Relaxed surfaces of Sr2ZnMoO6 (I4/m)

Miller indices refer to the conventional cell with roughly a = 5.6 Å, c = 8.0 Å. A slab's termination, or an adsorbate's site, needn't be the most stable one. Unless it was free, the lattice is the bulk crystal's, which may come from another functional.

A (101) slab with OH added as an adsorbate (1 H, 4 Mo, 25 O, 8 Sr and 4 Zn atoms, net moment 1 μB), relaxed in r2SCAN with the first 27 atoms held:
42
Lattice="5.6165 0 0 -0.1083 9.6647 0 0 0 24.5407" pbc="T T F"
Zn 5.507 9.545 6.95
O 1.236 3.652 7.428
O 4.225 8.3 7.381
O 1.586 9.044 7.544
Sr 5.511 6.22 7.616
O 5.257 1.501 7.76
Sr 2.802 1.769 7.847
O 4.201 4.059 7.767
O 2.351 6.448 7.848
Mo -0.016 3.273 8.663
Mo 2.757 7.978 8.712
O 3.092 0.038 9.64
O 0.229 4.87 9.64
O 1.37 2.42 9.829
O 4.124 7.253 9.829
Sr 2.808 4.801 9.878
Sr -0.054 9.634 9.878
O 4.297 2.686 10.02
O 1.435 7.518 10.02
Zn 2.862 1.57 11.02
Zn 0 6.402 11.02
O 1.428 0.453 12.02
O 4.182 5.286 12.02
O 4.355 0.719 12.212
Sr 0.054 3.17 12.163
O 1.493 5.551 12.212
Sr 2.808 8.002 12.163
O 2.638 3.158 12.357
O 5.331 7.901 12.375
Mo 0.004 9.635 13.354
Mo 2.798 4.728 13.545
O 0.388 1.536 14.197
O 3.239 6.437 14.188
Sr 2.938 1.547 14.277
O 4.15 3.847 14.334
O 1.401 8.734 14.256
Sr 0.118 6.436 14.456
O 1.464 4.312 14.619
O 4.242 9.075 14.65
Zn 2.842 7.994 15.384
O 1.595 7.184 16.524
H 1.954 6.575 17.173

A (101) slab with OH added as an adsorbate (1 H, 4 Mo, 25 O, 8 Sr and 4 Zn atoms, net moment 1 μB), relaxed in r2SCAN with the first 27 atoms held:
42
Lattice="5.6165 0 0 -0.1083 9.6647 0 0 0 24.5407" pbc="T T F"
Zn 5.507 9.545 6.95
O 1.236 3.652 7.428
O 4.225 8.3 7.381
O 1.586 9.044 7.544
Sr 5.511 6.22 7.616
O 5.257 1.501 7.76
Sr 2.802 1.769 7.847
O 4.201 4.059 7.767
O 2.351 6.448 7.848
Mo -0.016 3.273 8.663
Mo 2.757 7.978 8.712
O 3.092 0.038 9.64
O 0.229 4.87 9.64
O 1.37 2.42 9.829
O 4.124 7.253 9.829
Sr 2.808 4.801 9.878
Sr -0.054 9.634 9.878
O 4.297 2.686 10.02
O 1.435 7.518 10.02
Zn 2.862 1.57 11.02
Zn 0 6.402 11.02
O 1.428 0.453 12.02
O 4.182 5.286 12.02
O 4.355 0.719 12.212
Sr 0.054 3.17 12.163
O 1.493 5.551 12.212
Sr 2.808 8.002 12.163
O 5.39 7.966 12.203
O 2.575 3.071 12.46
Mo -0.017 9.653 13.369
Mo 2.805 4.645 13.507
O 0.428 1.522 14.234
Sr -0.014 6.327 14.157
O 4.204 3.886 14.34
O 1.276 8.586 14.252
O 3.12 6.425 14.356
O 4.22 8.992 14.415
Sr 2.924 1.489 14.591
O 1.47 4.315 14.613
Zn 2.79 8.013 15.377
O 2.575 9.399 16.635
H 3.198 9.383 17.365

A (101) slab with OH added as an adsorbate (1 H, 4 Mo, 25 O, 8 Sr and 4 Zn atoms, net moment 1 μB), relaxed in r2SCAN with the first 27 atoms held:
42
Lattice="5.6165 0 0 -0.1083 9.6647 0 0 0 24.5407" pbc="T T F"
Zn 5.507 9.545 6.95
O 1.236 3.652 7.428
O 4.225 8.3 7.381
O 1.586 9.044 7.544
Sr 5.511 6.22 7.616
O 5.257 1.501 7.76
Sr 2.802 1.769 7.847
O 4.201 4.059 7.767
O 2.351 6.448 7.848
Mo -0.016 3.273 8.663
Mo 2.757 7.978 8.712
O 3.092 0.038 9.64
O 0.229 4.87 9.64
O 1.37 2.42 9.829
O 4.124 7.253 9.829
Sr 2.808 4.801 9.878
Sr -0.054 9.634 9.878
O 4.297 2.686 10.02
O 1.435 7.518 10.02
Zn 2.862 1.57 11.02
Zn 0 6.402 11.02
O 1.428 0.453 12.02
O 4.182 5.286 12.02
O 4.355 0.719 12.212
Sr 0.054 3.17 12.163
O 1.493 5.551 12.212
Sr 2.808 8.002 12.163
O 2.624 3.178 12.366
O 5.382 7.879 12.416
Mo 0 9.636 13.377
Mo 2.694 4.773 13.548
O 3.071 6.499 14.139
O 0.43 1.552 14.179
Sr 2.955 1.613 14.279
O 4.098 3.951 14.349
Sr 5.501 6.399 14.528
O 1.321 8.704 14.495
O 4.182 9.179 14.512
O 1.388 4.332 14.646
Zn 2.87 8.037 15.415
O 4.072 7.282 16.641
H 3.703 6.725 17.331

A (101) slab (4 Mo, 24 O, 8 Sr and 4 Zn atoms), relaxed in r2SCAN with the first 27 atoms held:
40
Lattice="5.6165 0 0 -0.1083 9.6647 0 0 0 24.5407" pbc="T T F"
Zn 5.507 9.545 6.95
O 1.236 3.652 7.428
O 4.225 8.3 7.381
O 1.586 9.044 7.544
Sr 5.511 6.22 7.616
O 5.257 1.501 7.76
Sr 2.802 1.769 7.847
O 4.201 4.059 7.767
O 2.351 6.448 7.848
Mo -0.016 3.273 8.663
Mo 2.757 7.978 8.712
O 3.092 0.038 9.64
O 0.229 4.87 9.64
O 1.37 2.42 9.829
O 4.124 7.253 9.829
Sr 2.808 4.801 9.878
Sr -0.054 9.634 9.878
O 4.297 2.686 10.02
O 1.435 7.518 10.02
Zn 2.862 1.57 11.02
Zn 0 6.402 11.02
O 1.428 0.453 12.02
O 4.182 5.286 12.02
O 4.355 0.719 12.212
Sr 0.054 3.17 12.163
O 1.493 5.551 12.212
Sr 2.808 8.002 12.163
O 2.57 3.075 12.4
O 5.334 7.96 12.404
Mo 0.105 0.002 13.327
Mo 2.868 4.683 13.37
O 0.504 1.526 14.204
O 4.268 3.882 14.247
Sr 0.056 6.209 14.182
O 3.226 6.454 14.278
Sr 2.959 1.732 14.426
O 1.19 8.585 14.464
O 1.626 4.333 14.621
O 4.158 9.333 14.678
Zn 2.879 8.079 15.085

A (101) slab (4 Mo, 24 O, 8 Sr and 4 Zn atoms), relaxed in HSE06+D4 with the first 27 atoms held:
40
Lattice="5.6165 0 0 -0.1083 9.6647 0 0 0 24.5407" pbc="T T F"
Zn 5.507 9.545 6.95
O 1.236 3.652 7.428
O 4.225 8.3 7.381
O 1.586 9.044 7.544
Sr 5.511 6.22 7.616
O 5.257 1.501 7.76
Sr 2.802 1.769 7.847
O 4.201 4.059 7.767
O 2.351 6.448 7.848
Mo -0.016 3.273 8.663
Mo 2.757 7.978 8.712
O 3.092 0.038 9.64
O 0.229 4.87 9.64
O 1.37 2.42 9.829
O 4.124 7.253 9.829
Sr 2.808 4.801 9.878
Sr -0.054 9.634 9.878
O 4.297 2.686 10.02
O 1.435 7.518 10.02
Zn 2.862 1.57 11.02
Zn 0 6.402 11.02
O 1.428 0.453 12.02
O 4.182 5.286 12.02
O 4.355 0.719 12.212
Sr 0.054 3.17 12.163
O 1.493 5.551 12.212
Sr 2.808 8.002 12.163
O 2.561 3.095 12.389
O 5.327 7.979 12.391
Mo 0.103 0.002 13.308
Mo 2.866 4.689 13.353
Sr 0.048 6.215 14.144
O 0.506 1.507 14.179
O 4.245 3.883 14.223
O 3.231 6.454 14.252
Sr 2.959 1.727 14.374
O 1.18 8.587 14.43
O 1.63 4.36 14.59
O 4.155 9.34 14.643
Zn 2.873 8.081 15.057
